Relaxed structures from a DFT study of Al(Me-amd)(CH3)2 adsorbed on Al/Ir-terminated IrAl(110)

They can include metastable forms and reference structures, such as a clean host or a free molecule. Learned potentials proposed many of the starting structures, and made any amorphous part.

A slab (Al33C6H15Ir32N2), relaxed in rev-vdW-DF2 with the first 32 atoms held:
88
Lattice="10.4141 0 0 -3.4714 9.8185 0 0 0 25" pbc="T T F"
Ir 0.868 1.227 6
Al 3.471 1.227 6
Ir 6.075 1.227 6
Al 8.678 1.227 6
Al 0 3.682 6
Ir 2.603 3.682 6
Al 5.207 3.682 6
Ir 7.81 3.682 6
Ir -0.868 6.136 6
Al 1.736 6.136 6
Ir 4.339 6.136 6
Al 6.943 6.136 6
Al -1.736 8.591 6
Ir 0.868 8.591 6
Al 3.471 8.591 6
Ir 6.075 8.591 6
Al 0 0 8.126
Ir 2.603 0 8.126
Al 5.207 0 8.126
Ir 7.81 0 8.126
Ir -0.868 2.455 8.126
Al 1.736 2.455 8.126
Ir 4.339 2.455 8.126
Al 6.943 2.455 8.126
Al -1.736 4.909 8.126
Ir 0.868 4.909 8.126
Al 3.471 4.909 8.126
Ir 6.075 4.909 8.126
Ir -2.603 7.364 8.126
Al 0 7.364 8.126
Ir 2.603 7.364 8.126
Al 5.207 7.364 8.126
Ir 0.85 1.234 10.204
Ir 6.118 1.201 10.22
Ir 2.607 3.684 10.199
Ir 7.826 3.672 10.197
Ir -0.872 6.142 10.194
Ir 4.333 6.135 10.195
Ir 0.868 8.587 10.188
Ir 6.047 8.616 10.225
Al 3.473 1.232 10.258
Al 8.686 1.222 10.337
Al 0.012 3.7 10.263
Al 5.217 3.676 10.273
Al 1.731 6.134 10.255
Al 6.938 6.132 10.261
Al -1.753 8.598 10.272
Al 3.474 8.587 10.306
Ir 2.583 0.023 12.254
Ir -0.838 2.521 12.329
Ir 4.335 2.453 12.271
Ir 0.874 4.938 12.272
Ir 6.073 4.913 12.277
Ir 2.562 7.326 12.273
Ir 7.774 7.361 12.262
Ir 7.765 0.016 12.449
Al 5.182 7.335 12.434
Al 1.686 9.809 12.419
Al 1.735 2.463 12.499
Al 6.95 2.495 12.491
Al 3.474 4.894 12.531
Al 8.669 4.928 12.526
Al -0.042 7.373 12.496
Al 0 0.027 12.742
N 4.446 9.52 14.57
N 10.218 0.056 14.765
Al -0.404 2.227 14.798
H 1.893 0.099 14.948
H 5.932 0.286 14.909
H 2.733 8.346 15.024
H 2.255 2.519 15.242
C 3.163 9.335 15.262
C 5.549 9.417 15.282
H -2.298 8.375 15.437
C -2.433 9.468 15.477
H 7.472 2.326 15.579
C 1.288 2.814 15.683
H 1.272 3.919 15.69
C 8.453 2.639 15.969
H 8.41 3.737 16.085
H 3.25 9.463 16.348
H -2.42 9.817 16.52
H 1.301 2.48 16.737
H 6.417 8.128 16.746
C 5.558 8.804 16.658
H 4.658 8.221 16.862
H 8.567 2.22 16.986
H 5.668 9.577 17.437

A slab (Al33C6H15Ir32N2), relaxed in rev-vdW-DF2 with the first 32 atoms held:
88
Lattice="10.4141 0 0 -3.4714 9.8185 0 0 0 25" pbc="T T F"
Ir 0.868 1.227 6
Al 3.471 1.227 6
Ir 6.075 1.227 6
Al 8.678 1.227 6
Al 0 3.682 6
Ir 2.603 3.682 6
Al 5.207 3.682 6
Ir 7.81 3.682 6
Ir -0.868 6.136 6
Al 1.736 6.136 6
Ir 4.339 6.136 6
Al 6.943 6.136 6
Al -1.736 8.591 6
Ir 0.868 8.591 6
Al 3.471 8.591 6
Ir 6.075 8.591 6
Al 0 0 8.126
Ir 2.603 0 8.126
Al 5.207 0 8.126
Ir 7.81 0 8.126
Ir -0.868 2.455 8.126
Al 1.736 2.455 8.126
Ir 4.339 2.455 8.126
Al 6.943 2.455 8.126
Al -1.736 4.909 8.126
Ir 0.868 4.909 8.126
Al 3.471 4.909 8.126
Ir 6.075 4.909 8.126
Ir -2.603 7.364 8.126
Al 0 7.364 8.126
Ir 2.603 7.364 8.126
Al 5.207 7.364 8.126
Ir 6.088 1.223 10.209
Ir 0.833 1.254 10.224
Ir 7.847 3.647 10.245
Ir 2.589 3.692 10.186
Ir -0.867 6.129 10.198
Ir 4.335 6.139 10.193
Ir 0.863 8.59 10.189
Ir 6.067 8.597 10.192
Al 3.483 1.218 10.251
Al 8.678 1.237 10.317
Al -0.006 3.685 10.315
Al 5.214 3.682 10.265
Al 1.738 6.149 10.263
Al 6.947 6.141 10.255
Al -1.732 8.592 10.275
Al 3.448 8.584 10.252
Ir 4.317 2.446 12.238
Ir 2.646 0.02 12.268
Ir 6.076 4.942 12.257
Ir 0.896 4.956 12.279
Ir 7.813 7.35 12.276
Ir 2.59 7.404 12.275
Ir 4.34 9.802 12.302
Al 1.753 2.469 12.423
Al -3.427 9.772 12.422
Ir 9.535 2.472 12.546
Al -1.736 4.926 12.454
Al 3.488 4.93 12.492
Al 0.005 7.407 12.498
Al 5.207 7.376 12.523
Al 6.838 2.486 12.625
Al 5.286 0.056 12.944
Al 8.315 1.037 14.449
C -0.307 2.648 14.691
H 0.08 3.674 14.776
N 5.302 0.372 14.925
N 6.741 2.217 14.929
H 0.495 1.959 14.997
H 7.796 4.032 14.998
H 1.093 8.258 15.186
C 5.74 1.465 15.516
H 9.349 2.605 15.501
H 6.12 4.18 15.508
C 7.003 3.525 15.559
C 1.003 9.241 15.675
H -0.064 9.522 15.659
H 6.327 9.372 15.954
C 8.803 0.013 16.065
H 4.611 9.007 16.197
H 7.329 3.427 16.609
H 4.77 2.963 16.683
H 1.346 9.128 16.713
C 5.156 1.941 16.818
H 8.811 0.617 16.988
H 4.329 1.311 17.151
H 5.916 1.986 17.613

A slab (Al33C6H15Ir32N2), relaxed in rev-vdW-DF2 with the first 32 atoms held:
88
Lattice="10.4141 0 0 -3.4714 9.8185 0 0 0 25" pbc="T T F"
Ir 0.868 1.227 6
Al 3.471 1.227 6
Ir 6.075 1.227 6
Al 8.678 1.227 6
Al 0 3.682 6
Ir 2.603 3.682 6
Al 5.207 3.682 6
Ir 7.81 3.682 6
Ir -0.868 6.136 6
Al 1.736 6.136 6
Ir 4.339 6.136 6
Al 6.943 6.136 6
Al -1.736 8.591 6
Ir 0.868 8.591 6
Al 3.471 8.591 6
Ir 6.075 8.591 6
Al 0 0 8.126
Ir 2.603 0 8.126
Al 5.207 0 8.126
Ir 7.81 0 8.126
Ir -0.868 2.455 8.126
Al 1.736 2.455 8.126
Ir 4.339 2.455 8.126
Al 6.943 2.455 8.126
Al -1.736 4.909 8.126
Ir 0.868 4.909 8.126
Al 3.471 4.909 8.126
Ir 6.075 4.909 8.126
Ir -2.603 7.364 8.126
Al 0 7.364 8.126
Ir 2.603 7.364 8.126
Al 5.207 7.364 8.126
Al 3.488 1.247 10.233
Ir 6.125 1.196 10.24
Ir 0.824 1.264 10.233
Ir 2.592 3.694 10.189
Al 5.211 3.667 10.25
Ir 7.847 3.654 10.227
Al 1.705 6.141 10.223
Ir 4.325 6.124 10.187
Ir -0.916 6.169 10.212
Ir 0.855 8.601 10.18
Al -0.01 3.708 10.284
Al 6.934 6.146 10.299
Al -1.753 8.603 10.296
Al 3.462 8.572 10.259
Ir 6.054 8.608 10.253
Al 8.683 1.224 10.352
Ir 2.675 0.07 12.235
Ir 0.87 4.98 12.25
Ir 2.494 7.346 12.222
Ir 4.336 2.457 12.266
Ir 6.039 4.851 12.264
Al 1.774 2.523 12.427
Al 8.63 5.013 12.443
Al 5.12 7.197 12.389
Ir 7.757 7.44 12.385
Ir 4.287 9.777 12.41
Al 5.202 0.009 12.543
Al 0.144 0.126 12.5
Al 6.899 2.441 12.483
Ir -0.882 2.581 12.514
Al 3.443 4.886 12.541
Al -0.067 7.404 12.522
N 5.148 8.245 13.958
C 6.623 8.273 14.229
Al 8.807 1.04 14.47
N 6.918 9.702 14.498
H 0.354 3.733 14.649
C -0.541 3.092 14.66
H 3.246 8.019 14.818
H -1.422 9.408 14.885
H 9.049 3.69 15.072
C 4.295 7.916 15.124
H 1.448 1.211 15.23
H 6.669 6.324 15.164
C 1.183 0.147 15.289
H -0.284 2.343 15.444
H 4.457 6.871 15.435
C 7.026 7.342 15.369
H -2.296 7.298 15.453
C 7.657 1.351 16.046
H 7.277 2.387 16.024
H 4.488 8.576 15.982
H 6.778 0.691 16.057
H 6.618 7.688 16.337
H -2.433 9.694 16.348
H 8.193 1.219 17.001

A slab (Al33C6H15Ir32N2), relaxed in rev-vdW-DF2 with the first 32 atoms held:
88
Lattice="10.4141 0 0 -3.4714 9.8185 0 0 0 25" pbc="T T F"
Ir 0.868 1.227 6
Al 3.471 1.227 6
Ir 6.075 1.227 6
Al 8.678 1.227 6
Al 0 3.682 6
Ir 2.603 3.682 6
Al 5.207 3.682 6
Ir 7.81 3.682 6
Ir -0.868 6.136 6
Al 1.736 6.136 6
Ir 4.339 6.136 6
Al 6.943 6.136 6
Al -1.736 8.591 6
Ir 0.868 8.591 6
Al 3.471 8.591 6
Ir 6.075 8.591 6
Al 0 0 8.126
Ir 2.603 0 8.126
Al 5.207 0 8.126
Ir 7.81 0 8.126
Ir -0.868 2.455 8.126
Al 1.736 2.455 8.126
Ir 4.339 2.455 8.126
Al 6.943 2.455 8.126
Al -1.736 4.909 8.126
Ir 0.868 4.909 8.126
Al 3.471 4.909 8.126
Ir 6.075 4.909 8.126
Ir -2.603 7.364 8.126
Al 0 7.364 8.126
Ir 2.603 7.364 8.126
Al 5.207 7.364 8.126
Ir 0.867 1.224 10.199
Ir 6.079 1.228 10.188
Ir 2.591 3.697 10.204
Ir 7.804 3.684 10.194
Ir -0.854 6.125 10.197
Ir 4.306 6.155 10.225
Ir 0.907 8.559 10.22
Ir 6.074 8.597 10.195
Al 3.467 1.225 10.258
Al 8.679 1.232 10.255
Al -0.013 3.664 10.263
Al 5.195 3.696 10.272
Al 1.744 6.131 10.337
Al 6.945 6.142 10.261
Al -1.728 8.584 10.273
Al 3.476 8.59 10.306
Ir 2.603 0.004 12.271
Ir 7.832 0.051 12.274
Ir 9.52 2.438 12.272
Ir 4.31 2.467 12.254
Ir 0.815 4.859 12.329
Ir 6.064 4.944 12.262
Ir 7.806 7.364 12.277
Al 5.199 0.05 12.419
Ir 2.574 7.401 12.45
Al 5.225 7.396 12.434
Al 0.015 0.003 12.531
Al 1.727 2.452 12.499
Al 6.92 2.491 12.496
Al 8.657 4.911 12.525
Al -0.036 7.343 12.49
Al 3.446 4.901 12.745
N 2.912 7.361 14.572
Al 1.235 4.54 14.796
N 3.348 5.075 14.767
H 4.014 3.095 14.945
H 1.694 9.036 14.908
H 3.442 9.369 15.025
H 1.855 1.938 15.24
C 3.373 6.356 15.286
C 2.654 8.633 15.262
H 5.22 4.291 15.445
C 4.145 4.048 15.479
H 0.286 6.896 15.58
H 0.205 2.392 15.684
C 1.25 2.749 15.68
C 0.318 5.865 15.966
H -0.732 5.537 16.073
H 2.562 8.51 16.349
H 3.815 3.914 16.52
H 1.567 2.848 16.734
C 3.938 6.552 16.669
H 4.848 5.951 16.779
H 4.206 7.593 16.865
H 0.743 5.893 16.986
H 3.226 6.215 17.441

A slab (Al33C6H15Ir32N2), relaxed in rev-vdW-DF2 with the first 32 atoms held:
88
Lattice="10.4141 0 0 -3.4714 9.8185 0 0 0 25" pbc="T T F"
Ir 0.868 1.227 6
Al 3.471 1.227 6
Ir 6.075 1.227 6
Al 8.678 1.227 6
Al 0 3.682 6
Ir 2.603 3.682 6
Al 5.207 3.682 6
Ir 7.81 3.682 6
Ir -0.868 6.136 6
Al 1.736 6.136 6
Ir 4.339 6.136 6
Al 6.943 6.136 6
Al -1.736 8.591 6
Ir 0.868 8.591 6
Al 3.471 8.591 6
Ir 6.075 8.591 6
Al 0 0 8.126
Ir 2.603 0 8.126
Al 5.207 0 8.126
Ir 7.81 0 8.126
Ir -0.868 2.455 8.126
Al 1.736 2.455 8.126
Ir 4.339 2.455 8.126
Al 6.943 2.455 8.126
Al -1.736 4.909 8.126
Ir 0.868 4.909 8.126
Al 3.471 4.909 8.126
Ir 6.075 4.909 8.126
Ir -2.603 7.364 8.126
Al 0 7.364 8.126
Ir 2.603 7.364 8.126
Al 5.207 7.364 8.126
Ir 6.086 1.223 10.199
Ir 0.833 1.254 10.226
Ir 2.589 3.69 10.189
Ir 7.85 3.651 10.239
Ir -0.868 6.129 10.199
Ir 4.334 6.14 10.194
Ir 0.862 8.59 10.187
Ir 6.065 8.599 10.194
Al 3.483 1.219 10.257
Al 8.681 1.234 10.315
Al -0.006 3.684 10.322
Al 5.208 3.684 10.266
Al 1.736 6.149 10.266
Al 6.946 6.142 10.259
Al -1.732 8.594 10.278
Al 3.446 8.583 10.254
Ir 4.325 2.439 12.249
Ir 2.648 0.023 12.273
Ir 6.073 4.943 12.26
Ir 0.895 4.956 12.284
Ir 2.587 7.405 12.278
Ir 7.811 7.354 12.278
Ir 4.331 9.801 12.302
Al 1.753 2.471 12.429
Al -3.432 9.778 12.429
Al 6.862 2.482 12.487
Al -1.735 4.931 12.467
Al 3.488 4.927 12.498
Al 0.006 7.41 12.502
Al 5.205 7.375 12.523
Ir 9.527 2.472 12.553
Al 5.295 0.055 13.012
Al 8.224 1.021 14.478
C -0.328 2.627 14.694
H 0.066 3.648 14.804
N 5.285 0.325 14.989
H 0.463 1.924 14.995
N 6.723 2.149 15.105
H 7.769 3.969 15.113
H 1.069 8.217 15.277
H 9.318 2.572 15.493
H 6.069 4.138 15.531
C 5.647 1.461 15.575
H -0.149 9.482 15.551
C 6.949 3.49 15.661
C 0.915 9.224 15.695
H 6.351 9.31 15.827
C 5.36 9.755 16.014
H 4.653 8.922 16.157
H 4.43 3.003 16.377
C 4.855 2.043 16.713
H 7.219 3.454 16.731
H 1.144 9.176 16.77
H 8.886 0.509 16.955
H 4.027 1.398 17.014
H 5.485 2.258 17.589
